Relaxed surfaces of BaSrPt (R-3m)

Miller indices refer to the conventional cell with roughly a = 4.5 Å, c = 42.3 Å. A slab's termination, or an adsorbate's site, needn't be the most stable one. Unless it was free, the lattice is the bulk crystal's, which may come from another functional.

A (0001) slab (2 Ba, 2 Pt and 2 Sr atoms), relaxed in r2SCAN+rVV10:
6
Lattice="4.47 0 0 -2.235 3.8711 0 0 0 25.8751" pbc="T T F"
Ba 0 0 7.951
Pt 2.235 1.29 9.607
Sr 0 2.581 11.169
Sr 2.235 1.29 14.706
Pt 0 2.581 16.269
Ba 0 0 17.924

A (0001) slab (2 Ba, 2 Pt and 2 Sr atoms), relaxed in r2SCAN+rVV10:
6
Lattice="4.47 0 0 -2.235 3.8711 0 0 0 26.4918" pbc="T T F"
Sr 0 0 7.895
Pt 2.235 1.29 9.438
Ba 0 2.581 11.122
Ba 2.235 1.29 15.37
Pt 0 2.581 17.054
Sr 0 0 18.597
